Relaxed structures from a DFT study of an adlayer of SiH on Ni/Si-terminated NiSi(111)

They can include metastable forms and reference structures, such as a clean host or a free molecule. Learned potentials proposed many of the starting structures, and made any amorphous part.

A slab (HNi42Si49), relaxed in rev-vdW-DF2 with the first 51 atoms held:
92
Lattice="12.2077 0 0 -3.6401 9.4845 0 0 0 25" pbc="T T F"
Si 10.925 0.632 6
Si 5.643 3.794 6
Si 0.36 6.955 6
Ni 10.224 2.833 6.214
Ni 4.942 5.995 6.214
Ni -0.341 9.156 6.214
Si 5.426 0.475 6.349
Si 0.144 3.637 6.349
Si 7.069 6.798 6.349
Si 1.746 1.488 6.425
Si 8.671 4.65 6.425
Si 3.389 7.811 6.425
Ni 3.874 2.291 6.56
Ni -1.409 5.453 6.56
Ni 5.516 8.614 6.56
Si 8.455 1.331 6.774
Si 3.172 4.492 6.774
Si -2.11 7.654 6.774
Ni 6.365 2.25 7.511
Ni 1.083 5.412 7.511
Ni 8.008 8.573 7.511
Ni -0.119 1.743 7.78
Ni 6.806 4.905 7.78
Ni 1.523 8.066 7.78
Si 9.998 2.662 8.517
Si 4.716 5.824 8.517
Si -0.567 8.985 8.517
Ni 2.372 1.702 8.731
Ni 9.297 4.863 8.731
Ni 4.015 8.025 8.731
Si 6.102 0.357 8.942
Si 4.499 2.505 8.866
Si 0.82 3.518 8.942
Si -0.783 5.667 8.866
Si 7.745 6.68 8.942
Si 6.142 8.828 8.866
Ni 8.229 1.16 9.077
Ni 2.947 4.321 9.077
Ni -2.336 7.483 9.077
Si 0.603 0.2 9.291
Si 7.528 3.361 9.291
Si 2.246 6.522 9.291
Ni 10.721 1.119 10.028
Ni 5.438 4.28 10.028
Ni 0.156 7.441 10.028
Ni 4.236 0.612 10.296
Ni -1.046 3.773 10.296
Ni 5.879 6.934 10.296
Si 2.147 1.531 11.033
Si 9.072 4.692 11.033
Si 3.789 7.854 11.033
Ni 6.74 0.554 11.194
Ni 1.438 3.726 11.23
Ni 8.366 6.886 11.245
Si 8.864 1.351 11.426
Si 3.563 4.488 11.398
Si -1.706 7.67 11.416
Si 5.17 2.368 11.478
Si -0.1 5.533 11.481
Si 6.793 8.686 11.503
Ni 0.368 0.007 11.579
Ni 7.302 3.167 11.571
Ni 2.038 6.357 11.626
Si -0.317 2.226 11.788
Si 6.635 5.385 11.781
Si 1.321 8.559 11.796
Ni 9.776 3.149 12.534
Ni 4.528 6.253 12.46
Ni -0.795 9.463 12.531
Ni 3.29 2.606 12.846
Ni -1.975 5.776 12.857
Ni 4.911 8.937 12.912
Si 6.496 0.444 13.498
Si 1.269 3.412 13.623
Si 8.197 6.585 13.648
Ni 5.699 2.555 13.739
Ni 0.43 5.666 13.727
Ni 7.366 8.81 13.713
Si 0.944 0.005 13.931
Si 7.864 3.192 13.941
Si 9.542 1.279 14.042
Ni -0.468 1.842 13.979
Si 4.232 4.397 14.012
Ni 6.428 5.026 13.97
Si 2.577 6.159 14.047
Si -1.035 7.565 14.041
Ni 1.18 8.177 13.991
Si -1.088 4.045 14.235
Si 4.141 0.91 14.278
Si 5.805 7.207 14.294
Si 3.628 8.111 14.885
H 3.61 8.774 16.234

A slab (HNi42Si49), relaxed in rev-vdW-DF2 with the first 51 atoms held:
92
Lattice="12.2077 0 0 -3.6401 9.4845 0 0 0 25" pbc="T T F"
Si 10.925 0.632 6
Si 5.643 3.794 6
Si 0.36 6.955 6
Ni 10.224 2.833 6.214
Ni 4.942 5.995 6.214
Ni -0.341 9.156 6.214
Si 5.426 0.475 6.349
Si 0.144 3.637 6.349
Si 7.069 6.798 6.349
Si 1.746 1.488 6.425
Si 8.671 4.65 6.425
Si 3.389 7.811 6.425
Ni 3.874 2.291 6.56
Ni -1.409 5.453 6.56
Ni 5.516 8.614 6.56
Si 8.455 1.331 6.774
Si 3.172 4.492 6.774
Si -2.11 7.654 6.774
Ni 6.365 2.25 7.511
Ni 1.083 5.412 7.511
Ni 8.008 8.573 7.511
Ni -0.119 1.743 7.78
Ni 6.806 4.905 7.78
Ni 1.523 8.066 7.78
Si 9.998 2.662 8.517
Si 4.716 5.824 8.517
Si -0.567 8.985 8.517
Ni 2.372 1.702 8.731
Ni 9.297 4.863 8.731
Ni 4.015 8.025 8.731
Si 6.102 0.357 8.942
Si 4.499 2.505 8.866
Si 0.82 3.518 8.942
Si -0.783 5.667 8.866
Si 7.745 6.68 8.942
Si 6.142 8.828 8.866
Ni 8.229 1.16 9.077
Ni 2.947 4.321 9.077
Ni -2.336 7.483 9.077
Si 0.603 0.2 9.291
Si 7.528 3.361 9.291
Si 2.246 6.522 9.291
Ni 10.721 1.119 10.028
Ni 5.438 4.28 10.028
Ni 0.156 7.441 10.028
Ni 4.236 0.612 10.296
Ni -1.046 3.773 10.296
Ni 5.879 6.934 10.296
Si 2.147 1.531 11.033
Si 9.072 4.692 11.033
Si 3.789 7.854 11.033
Ni 6.734 0.563 11.207
Ni 1.441 3.7 11.231
Ni 8.355 6.888 11.317
Si 8.868 1.333 11.419
Si 3.581 4.491 11.416
Si -0.076 5.532 11.432
Si -1.707 7.67 11.439
Si 5.167 2.358 11.502
Si 6.829 8.693 11.498
Ni 0.394 0.016 11.58
Ni 7.303 3.162 11.576
Ni 2.044 6.325 11.573
Si -0.349 2.223 11.796
Si 6.582 5.366 11.782
Si 1.355 8.557 11.784
Ni 4.491 6.297 12.527
Ni 9.737 3.135 12.552
Ni -0.771 9.464 12.55
Ni -1.954 5.719 12.758
Ni 3.275 2.61 12.866
Ni 4.956 8.928 12.876
Si 6.566 0.311 13.612
Si 1.252 3.462 13.628
Ni 5.684 2.519 13.741
Ni 0.472 5.686 13.673
Si 8.199 6.409 13.694
Ni 7.475 8.839 13.744
Si 1.037 0.522 13.842
Si 2.607 6.366 13.945
Si 9.459 1.237 14.037
Ni -0.613 1.985 14
Si 7.814 3.191 13.954
Si 4.186 4.405 14.042
Ni 6.386 5.007 13.988
Si -0.939 7.501 13.999
Ni 1.209 8.191 13.98
Si -1.112 4.162 14.239
Si 5.841 7.23 14.204
Si 4.184 0.882 14.301
Si -2.96 8.003 15.125
H 9.133 7.941 16.616

A slab (H3Ni42Si51), relaxed in rev-vdW-DF2 with the first 51 atoms held:
96
Lattice="12.2077 0 0 -3.6401 9.4845 0 0 0 25" pbc="T T F"
Si 10.925 0.632 6
Si 5.643 3.794 6
Si 0.36 6.955 6
Ni 10.224 2.833 6.214
Ni 4.942 5.995 6.214
Ni -0.341 9.156 6.214
Si 5.426 0.475 6.349
Si 0.144 3.637 6.349
Si 7.069 6.798 6.349
Si 1.746 1.488 6.425
Si 8.671 4.65 6.425
Si 3.389 7.811 6.425
Ni 3.874 2.291 6.56
Ni -1.409 5.453 6.56
Ni 5.516 8.614 6.56
Si 8.455 1.331 6.774
Si 3.172 4.492 6.774
Si -2.11 7.654 6.774
Ni 6.365 2.25 7.511
Ni 1.083 5.412 7.511
Ni 8.008 8.573 7.511
Ni -0.119 1.743 7.78
Ni 6.806 4.905 7.78
Ni 1.523 8.066 7.78
Si 9.998 2.662 8.517
Si 4.716 5.824 8.517
Si -0.567 8.985 8.517
Ni 2.372 1.702 8.731
Ni 9.297 4.863 8.731
Ni 4.015 8.025 8.731
Si 6.102 0.357 8.942
Si 4.499 2.505 8.866
Si 0.82 3.518 8.942
Si -0.783 5.667 8.866
Si 7.745 6.68 8.942
Si 6.142 8.828 8.866
Ni 8.229 1.16 9.077
Ni 2.947 4.321 9.077
Ni -2.336 7.483 9.077
Si 0.603 0.2 9.291
Si 7.528 3.361 9.291
Si 2.246 6.522 9.291
Ni 10.721 1.119 10.028
Ni 5.438 4.28 10.028
Ni 0.156 7.441 10.028
Ni 4.236 0.612 10.296
Ni -1.046 3.773 10.296
Ni 5.879 6.934 10.296
Si 2.147 1.531 11.033
Si 9.072 4.692 11.033
Si 3.789 7.854 11.033
Ni 6.733 0.569 11.209
Ni 1.45 3.731 11.209
Ni 8.375 6.892 11.209
Si 8.849 1.337 11.412
Si 3.567 4.499 11.412
Si -1.716 7.66 11.412
Si 5.167 2.373 11.49
Si -0.116 5.534 11.49
Si 6.809 8.696 11.49
Ni 0.383 0.039 11.633
Ni 7.308 3.2 11.633
Ni 2.025 6.362 11.633
Si -0.299 2.236 11.778
Si 6.626 5.397 11.778
Si 1.344 8.559 11.778
Ni 9.818 3.108 12.456
Ni 4.535 6.27 12.456
Ni -0.747 9.431 12.456
Ni 3.3 2.587 12.907
Ni -1.983 5.748 12.907
Ni 4.942 8.91 12.907
Si 6.495 0.401 13.493
Si 1.212 3.562 13.493
Si 8.137 6.724 13.493
Ni 5.709 2.509 13.764
Ni 0.427 5.671 13.764
Ni 7.352 8.832 13.764
Si 9.595 1.253 14.01
Ni -0.431 1.846 13.984
Si 7.892 2.969 14.036
Si 4.312 4.414 14.01
Ni 6.494 5.007 13.984
Si 2.609 6.131 14.036
Si -0.97 7.576 14.01
Ni 1.212 8.169 13.984
Si -2.673 9.292 14.036
Si 4.137 0.858 14.331
Si -1.145 4.02 14.331
Si 5.78 7.181 14.331
Si 1.979 1.777 14.894
Si 8.904 4.939 14.894
Si 3.622 8.1 14.894
H 1.964 2.435 16.245
H 8.89 5.597 16.245
H 3.607 8.758 16.246

A slab (H3Ni42Si51), relaxed in rev-vdW-DF2 with the first 51 atoms held:
96
Lattice="12.2077 0 0 -3.6401 9.4845 0 0 0 25" pbc="T T F"
Si 10.925 0.632 6
Si 5.643 3.794 6
Si 0.36 6.955 6
Ni 10.224 2.833 6.214
Ni 4.942 5.995 6.214
Ni -0.341 9.156 6.214
Si 5.426 0.475 6.349
Si 0.144 3.637 6.349
Si 7.069 6.798 6.349
Si 1.746 1.488 6.425
Si 8.671 4.65 6.425
Si 3.389 7.811 6.425
Ni 3.874 2.291 6.56
Ni -1.409 5.453 6.56
Ni 5.516 8.614 6.56
Si 8.455 1.331 6.774
Si 3.172 4.492 6.774
Si -2.11 7.654 6.774
Ni 6.365 2.25 7.511
Ni 1.083 5.412 7.511
Ni 8.008 8.573 7.511
Ni -0.119 1.743 7.78
Ni 6.806 4.905 7.78
Ni 1.523 8.066 7.78
Si 9.998 2.662 8.517
Si 4.716 5.824 8.517
Si -0.567 8.985 8.517
Ni 2.372 1.702 8.731
Ni 9.297 4.863 8.731
Ni 4.015 8.025 8.731
Si 6.102 0.357 8.942
Si 4.499 2.505 8.866
Si 0.82 3.518 8.942
Si -0.783 5.667 8.866
Si 7.745 6.68 8.942
Si 6.142 8.828 8.866
Ni 8.229 1.16 9.077
Ni 2.947 4.321 9.077
Ni -2.336 7.483 9.077
Si 0.603 0.2 9.291
Si 7.528 3.361 9.291
Si 2.246 6.522 9.291
Ni 10.721 1.119 10.028
Ni 5.438 4.28 10.028
Ni 0.156 7.441 10.028
Ni 4.236 0.612 10.296
Ni -1.046 3.773 10.296
Ni 5.879 6.934 10.296
Si 2.147 1.531 11.033
Si 9.072 4.692 11.033
Si 3.789 7.854 11.033
Ni 6.721 0.569 11.221
Ni 1.45 3.738 11.234
Ni 8.381 6.892 11.197
Si 8.844 1.335 11.398
Si -1.715 7.648 11.406
Si 5.166 2.377 11.483
Si 3.566 4.529 11.456
Si -0.1 5.534 11.515
Si 6.816 8.692 11.485
Ni 0.38 0.036 11.638
Ni 7.306 3.196 11.63
Ni 2.04 6.358 11.603
Si -0.308 2.233 11.776
Si 6.641 5.395 11.768
Si 1.338 8.54 11.777
Ni -0.753 9.415 12.45
Ni 9.805 3.094 12.454
Ni 4.586 6.305 12.468
Ni 3.302 2.566 12.89
Ni -1.986 5.736 12.91
Ni 4.951 8.917 12.872
Si 6.519 0.358 13.54
Si 1.213 3.559 13.506
Si 8.112 6.719 13.474
Ni 5.697 2.489 13.758
Ni 0.414 5.647 13.839
Ni 7.331 8.828 13.78
Si 9.574 1.24 14.029
Ni -0.443 1.841 13.983
Si 7.875 2.967 14.036
Si 4.272 4.442 13.985
Ni 6.488 4.998 13.974
Si -0.983 7.56 14.003
Ni 1.199 8.156 13.975
Si -2.684 9.274 14.037
Si 3.443 7.505 14.102
Si 4.134 0.847 14.31
Si -1.185 4.002 14.331
Si 5.824 7.186 14.492
Si 1.974 1.757 14.89
Si 8.876 4.945 14.89
Si 2.364 5.601 14.997
H 8.868 5.614 16.236
H 1.966 2.399 16.251
H 2.272 5.496 16.495

A slab (H4Ni42Si52), relaxed in rev-vdW-DF2 with the first 51 atoms held:
98
Lattice="12.2077 0 0 -3.6401 9.4845 0 0 0 25" pbc="T T F"
Si 10.925 0.632 6
Si 5.643 3.794 6
Si 0.36 6.955 6
Ni 10.224 2.833 6.214
Ni 4.942 5.995 6.214
Ni -0.341 9.156 6.214
Si 5.426 0.475 6.349
Si 0.144 3.637 6.349
Si 7.069 6.798 6.349
Si 1.746 1.488 6.425
Si 8.671 4.65 6.425
Si 3.389 7.811 6.425
Ni 3.874 2.291 6.56
Ni -1.409 5.453 6.56
Ni 5.516 8.614 6.56
Si 8.455 1.331 6.774
Si 3.172 4.492 6.774
Si -2.11 7.654 6.774
Ni 6.365 2.25 7.511
Ni 1.083 5.412 7.511
Ni 8.008 8.573 7.511
Ni -0.119 1.743 7.78
Ni 6.806 4.905 7.78
Ni 1.523 8.066 7.78
Si 9.998 2.662 8.517
Si 4.716 5.824 8.517
Si -0.567 8.985 8.517
Ni 2.372 1.702 8.731
Ni 9.297 4.863 8.731
Ni 4.015 8.025 8.731
Si 6.102 0.357 8.942
Si 4.499 2.505 8.866
Si 0.82 3.518 8.942
Si -0.783 5.667 8.866
Si 7.745 6.68 8.942
Si 6.142 8.828 8.866
Ni 8.229 1.16 9.077
Ni 2.947 4.321 9.077
Ni -2.336 7.483 9.077
Si 0.603 0.2 9.291
Si 7.528 3.361 9.291
Si 2.246 6.522 9.291
Ni 10.721 1.119 10.028
Ni 5.438 4.28 10.028
Ni 0.156 7.441 10.028
Ni 4.236 0.612 10.296
Ni -1.046 3.773 10.296
Ni 5.879 6.934 10.296
Si 2.147 1.531 11.033
Si 9.072 4.692 11.033
Si 3.789 7.854 11.033
Ni 6.727 0.553 11.22
Ni 8.362 6.894 11.209
Ni 1.413 3.736 11.305
Si 8.846 1.345 11.409
Si 5.207 2.388 11.422
Si 3.567 4.528 11.397
Si -1.714 7.644 11.428
Si -0.125 5.531 11.51
Si 6.794 8.703 11.488
Ni 0.376 0.033 11.626
Ni 7.31 3.204 11.633
Ni 2.013 6.35 11.594
Si -0.342 2.209 11.792
Si 6.622 5.404 11.785
Si 1.308 8.56 11.809
Ni 9.801 3.115 12.464
Ni 4.502 6.286 12.527
Ni -0.792 9.43 12.494
Ni 3.331 2.614 12.671
Ni -1.973 5.722 12.931
Ni 4.923 8.96 12.903
Si 6.413 0.477 13.498
Si 8.123 6.734 13.498
Si 1.29 3.301 13.669
Ni 7.334 8.845 13.744
Ni 5.646 2.56 13.759
Ni 0.521 5.575 13.806
Si 2.583 6.631 13.858
Si 9.557 1.282 14.025
Ni -0.468 1.835 14.03
Si 7.835 2.991 14.045
Si 4.277 4.374 14.04
Ni 6.451 5.052 14.001
Si -0.979 7.527 14.03
Ni 1.089 8.404 14.042
Si -2.681 9.234 14.029
Si 3.837 1.089 14.348
Si -1.181 4.004 14.335
Si 5.748 7.234 14.364
Si 8.882 4.943 14.906
Si 3.716 8.335 14.983
Si 1.676 1.583 15.34
Si 2.267 4.757 15.256
H 8.843 5.613 16.253
H 3.586 9.007 16.321
H 2.143 4.894 16.742
H 1.279 1.76 16.784

A slab (H4Ni42Si52), relaxed in rev-vdW-DF2 with the first 51 atoms held:
98
Lattice="12.2077 0 0 -3.6401 9.4845 0 0 0 25" pbc="T T F"
Si 10.925 0.632 6
Si 5.643 3.794 6
Si 0.36 6.955 6
Ni 10.224 2.833 6.214
Ni 4.942 5.995 6.214
Ni -0.341 9.156 6.214
Si 5.426 0.475 6.349
Si 0.144 3.637 6.349
Si 7.069 6.798 6.349
Si 1.746 1.488 6.425
Si 8.671 4.65 6.425
Si 3.389 7.811 6.425
Ni 3.874 2.291 6.56
Ni -1.409 5.453 6.56
Ni 5.516 8.614 6.56
Si 8.455 1.331 6.774
Si 3.172 4.492 6.774
Si -2.11 7.654 6.774
Ni 6.365 2.25 7.511
Ni 1.083 5.412 7.511
Ni 8.008 8.573 7.511
Ni -0.119 1.743 7.78
Ni 6.806 4.905 7.78
Ni 1.523 8.066 7.78
Si 9.998 2.662 8.517
Si 4.716 5.824 8.517
Si -0.567 8.985 8.517
Ni 2.372 1.702 8.731
Ni 9.297 4.863 8.731
Ni 4.015 8.025 8.731
Si 6.102 0.357 8.942
Si 4.499 2.505 8.866
Si 0.82 3.518 8.942
Si -0.783 5.667 8.866
Si 7.745 6.68 8.942
Si 6.142 8.828 8.866
Ni 8.229 1.16 9.077
Ni 2.947 4.321 9.077
Ni -2.336 7.483 9.077
Si 0.603 0.2 9.291
Si 7.528 3.361 9.291
Si 2.246 6.522 9.291
Ni 10.721 1.119 10.028
Ni 5.438 4.28 10.028
Ni 0.156 7.441 10.028
Ni 4.236 0.612 10.296
Ni -1.046 3.773 10.296
Ni 5.879 6.934 10.296
Si 2.147 1.531 11.033
Si 9.072 4.692 11.033
Si 3.789 7.854 11.033
Ni 6.721 0.571 11.211
Ni 1.448 3.72 11.215
Si 8.842 1.331 11.417
Si 3.569 4.505 11.405
Si -0.067 5.553 11.412
Ni 8.342 6.898 11.381
Si -1.703 7.664 11.422
Si 5.158 2.376 11.512
Si 6.797 8.687 11.457
Ni 0.392 0.015 11.573
Ni 7.312 3.174 11.597
Ni 2.037 6.369 11.643
Si -0.322 2.234 11.799
Si 6.575 5.37 11.771
Si 1.352 8.574 11.791
Ni 9.763 3.101 12.506
Ni 4.517 6.278 12.478
Ni -0.758 9.445 12.523
Ni -1.931 5.739 12.724
Ni 3.286 2.624 12.917
Ni 4.942 8.884 12.947
Si 6.528 0.471 13.518
Si 1.188 3.646 13.499
Si 8.237 6.242 13.723
Ni 7.506 8.654 13.654
Si 0.955 0.205 13.848
Ni 5.756 2.571 13.777
Ni 0.423 5.747 13.751
Si 9.735 1.06 13.897
Ni -0.49 2.053 14.047
Si 7.913 3.391 14.027
Si 4.236 4.429 14.036
Ni 6.365 5.034 13.984
Ni 1.21 8.243 14.011
Si 2.587 6.175 14.062
Si -0.955 7.559 14.053
Si -1.231 4.247 14.277
Si 4.155 0.941 14.376
Si 5.78 7.19 14.357
Si 3.617 8.125 14.916
Si 2.048 1.937 14.966
Si 9.162 7.771 15.207
Si 9.671 2.751 15.554
H 1.919 2.602 16.31
H 3.566 8.802 16.259
H 9.036 7.93 16.692
H 9.597 2.523 17.042

A slab (H4Ni42Si52), relaxed in rev-vdW-DF2 with the first 51 atoms held:
98
Lattice="12.2077 0 0 -3.6401 9.4845 0 0 0 25" pbc="T T F"
Si 10.925 0.632 6
Si 5.643 3.794 6
Si 0.36 6.955 6
Ni 10.224 2.833 6.214
Ni 4.942 5.995 6.214
Ni -0.341 9.156 6.214
Si 5.426 0.475 6.349
Si 0.144 3.637 6.349
Si 7.069 6.798 6.349
Si 1.746 1.488 6.425
Si 8.671 4.65 6.425
Si 3.389 7.811 6.425
Ni 3.874 2.291 6.56
Ni -1.409 5.453 6.56
Ni 5.516 8.614 6.56
Si 8.455 1.331 6.774
Si 3.172 4.492 6.774
Si -2.11 7.654 6.774
Ni 6.365 2.25 7.511
Ni 1.083 5.412 7.511
Ni 8.008 8.573 7.511
Ni -0.119 1.743 7.78
Ni 6.806 4.905 7.78
Ni 1.523 8.066 7.78
Si 9.998 2.662 8.517
Si 4.716 5.824 8.517
Si -0.567 8.985 8.517
Ni 2.372 1.702 8.731
Ni 9.297 4.863 8.731
Ni 4.015 8.025 8.731
Si 6.102 0.357 8.942
Si 4.499 2.505 8.866
Si 0.82 3.518 8.942
Si -0.783 5.667 8.866
Si 7.745 6.68 8.942
Si 6.142 8.828 8.866
Ni 8.229 1.16 9.077
Ni 2.947 4.321 9.077
Ni -2.336 7.483 9.077
Si 0.603 0.2 9.291
Si 7.528 3.361 9.291
Si 2.246 6.522 9.291
Ni 10.721 1.119 10.028
Ni 5.438 4.28 10.028
Ni 0.156 7.441 10.028
Ni 4.236 0.612 10.296
Ni -1.046 3.773 10.296
Ni 5.879 6.934 10.296
Si 2.147 1.531 11.033
Si 9.072 4.692 11.033
Si 3.789 7.854 11.033
Ni 6.743 0.559 11.191
Ni 8.362 6.907 11.233
Ni 1.418 3.735 11.318
Si 8.854 1.33 11.404
Si 3.562 4.487 11.425
Si -1.723 7.654 11.447
Si 5.189 2.373 11.453
Si -0.125 5.536 11.495
Si 6.825 8.704 11.524
Ni 0.404 0.038 11.624
Ni 7.306 3.203 11.632
Ni 2.017 6.346 11.592
Si -0.347 2.199 11.762
Si 6.621 5.399 11.779
Si 1.36 8.556 11.767
Ni -0.705 9.418 12.432
Ni 9.793 3.103 12.457
Ni 4.503 6.259 12.514
Ni 3.316 2.548 12.8
Ni -1.974 5.72 12.909
Ni 4.946 8.931 12.91
Si 6.452 0.457 13.459
Si 8.132 6.734 13.509
Si 1.2 3.375 13.647
Ni 5.691 2.549 13.755
Ni 0.491 5.646 13.776
Si 2.612 6.527 13.873
Ni 7.359 8.832 13.855
Si 1.69 1.018 13.995
Si 9.563 1.254 14.025
Ni -0.489 1.849 13.97
Si 7.873 2.975 14.035
Ni 6.484 5.047 14.009
Si -0.995 7.575 13.991
Ni 1.147 8.315 13.99
Si 4.322 4.362 14.076
Si -1.192 4.021 14.316
Si 5.725 7.212 14.369
Si 4.123 0.98 14.499
Si 8.882 4.937 14.915
Si 3.674 8.29 14.964
Si -2.91 8.641 15.057
Si 2.277 4.655 15.261
H 8.859 5.592 16.27
H 3.544 8.97 16.297
H -2.987 8.553 16.555
H 2.102 4.816 16.738

A slab (H6Ni42Si54), relaxed in rev-vdW-DF2 with the first 51 atoms held:
102
Lattice="12.2077 0 0 -3.6401 9.4845 0 0 0 25" pbc="T T F"
Si 10.925 0.632 6
Si 5.643 3.794 6
Si 0.36 6.955 6
Ni 10.224 2.833 6.214
Ni 4.942 5.995 6.214
Ni -0.341 9.156 6.214
Si 5.426 0.475 6.349
Si 0.144 3.637 6.349
Si 7.069 6.798 6.349
Si 1.746 1.488 6.425
Si 8.671 4.65 6.425
Si 3.389 7.811 6.425
Ni 3.874 2.291 6.56
Ni -1.409 5.453 6.56
Ni 5.516 8.614 6.56
Si 8.455 1.331 6.774
Si 3.172 4.492 6.774
Si -2.11 7.654 6.774
Ni 6.365 2.25 7.511
Ni 1.083 5.412 7.511
Ni 8.008 8.573 7.511
Ni -0.119 1.743 7.78
Ni 6.806 4.905 7.78
Ni 1.523 8.066 7.78
Si 9.998 2.662 8.517
Si 4.716 5.824 8.517
Si -0.567 8.985 8.517
Ni 2.372 1.702 8.731
Ni 9.297 4.863 8.731
Ni 4.015 8.025 8.731
Si 6.102 0.357 8.942
Si 4.499 2.505 8.866
Si 0.82 3.518 8.942
Si -0.783 5.667 8.866
Si 7.745 6.68 8.942
Si 6.142 8.828 8.866
Ni 8.229 1.16 9.077
Ni 2.947 4.321 9.077
Ni -2.336 7.483 9.077
Si 0.603 0.2 9.291
Si 7.528 3.361 9.291
Si 2.246 6.522 9.291
Ni 10.721 1.119 10.028
Ni 5.438 4.28 10.028
Ni 0.156 7.441 10.028
Ni 4.236 0.612 10.296
Ni -1.046 3.773 10.296
Ni 5.879 6.934 10.296
Si 2.147 1.531 11.033
Si 9.072 4.692 11.033
Si 3.789 7.854 11.033
Ni 6.723 0.567 11.197
Ni 1.448 3.744 11.23
Ni 8.361 6.887 11.188
Si 3.575 4.54 11.422
Si -0.104 5.561 11.433
Si -1.719 7.674 11.386
Si 8.856 1.347 11.459
Si 5.133 2.383 11.489
Si 6.795 8.69 11.505
Ni 0.362 0.033 11.592
Ni 7.299 3.158 11.568
Ni 2.025 6.376 11.635
Si -0.314 2.25 11.759
Si 6.57 5.366 11.81
Si 1.355 8.572 11.791
Ni 4.539 6.315 12.51
Ni -0.772 9.415 12.512
Ni 9.74 3.135 12.618
Ni -1.981 5.808 12.767
Ni 3.257 2.656 12.913
Ni 4.933 8.937 12.935
Si 6.458 0.467 13.485
Si 1.139 3.644 13.515
Si 8.157 6.532 13.453
Ni 5.673 2.589 13.737
Ni 0.4 5.755 13.725
Si 0.995 0.159 13.833
Ni 7.489 8.755 13.806
Si 7.793 3.325 13.898
Ni -0.444 1.963 13.957
Si 4.28 4.492 14.034
Ni 1.136 8.238 14.004
Si 9.694 1.105 14.091
Si 2.567 6.19 14.053
Ni 6.463 5.169 14.175
Si -1.053 7.514 14.161
Si -1.254 4.22 14.304
Si 4.09 0.942 14.36
Si 5.728 7.318 14.408
Si 3.543 8.167 14.925
Si 2.004 1.948 14.968
Si 9.096 7.837 15.458
Si 8.615 2.221 15.833
Si 7.955 5.718 15.955
H 1.864 2.576 16.328
Si 9.741 4.202 16.327
H 3.446 8.829 16.271
H -3.036 8.685 16.708
H 7.595 1.659 16.778
H 7.226 6.047 17.236
H 10.494 4.353 17.616

A slab (H6Ni42Si54), relaxed in rev-vdW-DF2 with the first 51 atoms held:
102
Lattice="12.2077 0 0 -3.6401 9.4845 0 0 0 25" pbc="T T F"
Si 10.925 0.632 6
Si 5.643 3.794 6
Si 0.36 6.955 6
Ni 10.224 2.833 6.214
Ni 4.942 5.995 6.214
Ni -0.341 9.156 6.214
Si 5.426 0.475 6.349
Si 0.144 3.637 6.349
Si 7.069 6.798 6.349
Si 1.746 1.488 6.425
Si 8.671 4.65 6.425
Si 3.389 7.811 6.425
Ni 3.874 2.291 6.56
Ni -1.409 5.453 6.56
Ni 5.516 8.614 6.56
Si 8.455 1.331 6.774
Si 3.172 4.492 6.774
Si -2.11 7.654 6.774
Ni 6.365 2.25 7.511
Ni 1.083 5.412 7.511
Ni 8.008 8.573 7.511
Ni -0.119 1.743 7.78
Ni 6.806 4.905 7.78
Ni 1.523 8.066 7.78
Si 9.998 2.662 8.517
Si 4.716 5.824 8.517
Si -0.567 8.985 8.517
Ni 2.372 1.702 8.731
Ni 9.297 4.863 8.731
Ni 4.015 8.025 8.731
Si 6.102 0.357 8.942
Si 4.499 2.505 8.866
Si 0.82 3.518 8.942
Si -0.783 5.667 8.866
Si 7.745 6.68 8.942
Si 6.142 8.828 8.866
Ni 8.229 1.16 9.077
Ni 2.947 4.321 9.077
Ni -2.336 7.483 9.077
Si 0.603 0.2 9.291
Si 7.528 3.361 9.291
Si 2.246 6.522 9.291
Ni 10.721 1.119 10.028
Ni 5.438 4.28 10.028
Ni 0.156 7.441 10.028
Ni 4.236 0.612 10.296
Ni -1.046 3.773 10.296
Ni 5.879 6.934 10.296
Si 2.147 1.531 11.033
Si 9.072 4.692 11.033
Si 3.789 7.854 11.033
Ni 6.733 0.562 11.187
Ni 8.378 6.899 11.196
Si 8.853 1.34 11.408
Si 5.2 2.391 11.405
Ni 1.399 3.728 11.373
Si 3.563 4.493 11.412
Si -0.137 5.538 11.465
Si -1.7 7.678 11.452
Si 6.801 8.7 11.532
Ni 0.387 0.007 11.599
Ni 7.311 3.208 11.617
Ni 2.022 6.327 11.562
Si -0.376 2.194 11.78
Si 6.637 5.409 11.776
Si 1.336 8.555 11.81
Ni 9.775 3.129 12.475
Ni 4.519 6.266 12.496
Ni -0.771 9.437 12.639
Ni 3.326 2.588 12.745
Ni -1.984 5.754 12.905
Ni 4.924 8.939 12.919
Si 6.458 0.493 13.456
Si 8.113 6.78 13.474
Ni 5.704 2.603 13.698
Si 1.239 3.185 13.702
Ni 0.551 5.544 13.684
Si 2.617 6.495 13.82
Si 1.062 0.507 13.852
Ni 7.367 8.887 13.893
Si 9.46 1.281 14.008
Ni -0.632 1.952 14.008
Si 7.854 3.045 14.039
Ni 6.465 5.092 14.001
Si 4.316 4.396 14.065
Si -0.857 7.431 14.05
Ni 1.245 8.335 14.1
Si 4.087 1.126 14.351
Si -1.206 4.11 14.363
Si 5.723 7.243 14.392
Si 8.842 5.003 14.914
Si 3.626 8.284 14.959
Si 2.233 4.611 15.226
Si 8.548 9.172 15.81
Si 0.349 9.181 16.128
Si -1.675 8.011 16.191
H 8.727 5.65 16.266
H 3.638 8.98 16.291
H 2.085 4.804 16.705
H 11.861 0.697 16.879
H -1.573 6.889 17.191
H 1.196 9.45 17.337
